Relaxed point defects in NiPtSi4 (P4/mmm)

Each is one defect in a periodic cell, named by the atoms that it adds and removes. Nearby atoms may have rearranged, and its site needn't be the most stable one. Unless it was free, the lattice is the bulk crystal's, which may come from another functional.

Sb in place of one Ni atom (Ni7Pt8SbSi32), relaxed in r2SCAN:
48
Lattice="0 7.8517 -5.6552 7.8517 0 -5.6552 0 -7.8517 -5.6552" pbc="T T T"
Pt 5.847 -2.005 -14.048
Pt 5.847 2.005 -14.048
Si 2.223 0 -12.807
Si 5.863 -3.945 -12.606
Si 3.907 -1.988 -12.606
Si 5.923 0 -12.608
Si 3.907 1.988 -12.606
Si 5.863 3.945 -12.606
Ni 4 0 -11.31
Si 5.863 -3.945 -10.014
Si 3.907 -1.988 -10.014
Si 5.923 0 -10.013
Si 3.907 1.988 -10.014
Si 5.863 3.945 -10.014
Si 2.223 0 -9.814
Pt 5.847 -2.005 -8.572
Pt 5.847 2.005 -8.572
Pt 2.005 -2.005 -8.393
Pt 2.005 2.005 -8.393
Si 0 -5.629 -7.151
Si 5.629 0 -7.151
Si 0 5.629 -7.151
Si 1.988 -3.945 -6.951
Si 3.945 -1.988 -6.951
Si 0 -1.929 -6.953
Si 1.929 0 -6.953
Si 0 1.929 -6.953
Si 3.945 1.988 -6.951
Si 1.988 3.945 -6.951
Ni 0 -3.851 -5.655
Ni 3.926 -3.926 -5.655
Ni 0 0 -5.655
Ni 3.851 0 -5.655
Ni 0 3.851 -5.655
Ni 3.926 3.926 -5.655
Si 1.988 -3.945 -4.359
Si 3.945 -1.988 -4.359
Si 0 -1.929 -4.358
Si 1.929 0 -4.358
Si 0 1.929 -4.358
Si 3.945 1.988 -4.359
Si 1.988 3.945 -4.359
Si 0 -5.629 -4.159
Si 5.629 0 -4.159
Si 0 5.629 -4.159
Pt 2.005 -2.005 -2.917
Pt 2.005 2.005 -2.917
Sb 0 0 0

Sb in place of one Pt atom (Ni8Pt7SbSi32), relaxed in r2SCAN:
48
Lattice="0 7.8517 -5.6552 7.8517 0 -5.6552 0 -7.8517 -5.6552" pbc="T T T"
Pt 5.894 -1.96 -14.136
Pt 5.902 1.966 -14.136
Si 7.837 -5.886 -12.671
Si 1.968 -0.017 -12.671
Si 3.952 1.966 -12.671
Si 5.874 -3.908 -12.628
Si 3.946 -1.98 -12.628
Si 7.841 -1.94 -12.628
Si 5.914 -0.012 -12.628
Si 5.914 3.944 -12.628
Si 7.841 5.872 -12.628
Si 7.744 1.966 -12.46
Ni 7.827 -3.893 -11.376
Ni 3.961 -0.027 -11.376
Ni 3.961 -3.893 -11.24
Ni 7.827 -0.027 -11.241
Ni 7.827 3.958 -11.241
Si 7.743 -5.886 -10.157
Si 1.968 -0.111 -10.157
Si 4.046 1.966 -10.157
Si 5.914 -3.908 -9.989
Si 7.842 -1.98 -9.989
Si 3.946 -1.94 -9.989
Si 5.874 -0.012 -9.989
Si 5.874 3.944 -9.989
Si 7.842 5.911 -9.989
Si 7.836 1.966 -9.946
Pt 1.969 -5.886 -8.482
Pt 1.968 -1.952 -8.48
Pt 5.894 -1.96 -8.481
Sb 1.969 1.966 -8.482
Pt 5.887 1.966 -8.48
Pt 1.968 5.885 -8.48
Si 1.968 -3.902 -7.016
Si 3.946 -1.94 -6.973
Si 5.874 -0.012 -6.973
Si 1.968 -0.11 -6.805
Si 4.045 1.966 -6.805
Si 1.968 4.042 -6.805
Ni 3.961 -3.893 -5.721
Ni 7.827 -0.027 -5.721
Ni 3.961 -0.027 -5.585
Si 1.968 -3.809 -4.502
Si 3.946 -1.98 -4.334
Si 1.968 -0.018 -4.291
Si 5.914 -0.012 -4.334
Si 3.952 1.966 -4.291
Si 1.968 3.95 -4.291

Sb in place of one Si atom (Ni8Pt8SbSi31), relaxed in r2SCAN:
48
Lattice="0 7.8517 -5.6552 7.8517 0 -5.6552 0 -7.8517 -5.6552" pbc="T T T"
Pt 5.755 1.963 -14.034
Si 5.881 -3.922 -12.632
Si 3.926 -1.963 -12.628
Si 1.971 -0.004 -12.632
Si 5.882 -0.018 -12.609
Si 3.86 1.963 -12.583
Si 5.882 3.944 -12.609
Ni 3.938 -0.012 -11.31
Si 5.809 -3.877 -9.991
Si 3.926 -1.963 -9.998
Si 2.043 -0.049 -9.991
Si 5.896 -0.003 -10.006
Si 3.937 1.963 -10
Si 5.896 3.929 -10.006
Pt 1.964 -1.976 -8.483
Pt 5.887 -1.95 -8.483
Pt 5.89 1.963 -8.516
Pt 5.887 5.876 -8.483
Pt 2.096 1.963 -8.379
Si 1.971 -3.922 -6.976
Si 3.926 -1.963 -6.972
Si 0 -1.918 -6.993
Si 1.97 -0.018 -6.954
Si 5.881 -0.004 -6.976
Si 1.97 3.944 -6.954
Si 0 5.844 -6.993
Si 0 1.963 -6.92
Si 3.992 1.963 -6.928
Ni 3.938 -3.914 -5.655
Ni 0 -3.817 -5.709
Ni 0 0.006 -5.657
Ni 3.913 -0.012 -5.655
Ni 0 3.92 -5.657
Ni 3.913 3.938 -5.655
Ni 0 7.742 -5.709
Si 1.956 -0.003 -4.351
Si 0 1.963 -4.355
Si 1.956 3.929 -4.351
Sb 0 -5.889 -4.326
Si 2.043 -3.877 -4.336
Si 3.926 -1.963 -4.343
Si 0 -1.93 -4.343
Si 5.809 -0.049 -4.336
Si 3.915 1.963 -4.345
Si 0 5.856 -4.343
Pt 1.962 1.963 -2.861
Pt 1.964 -1.95 -2.828
Si 0 1.963 -1.424
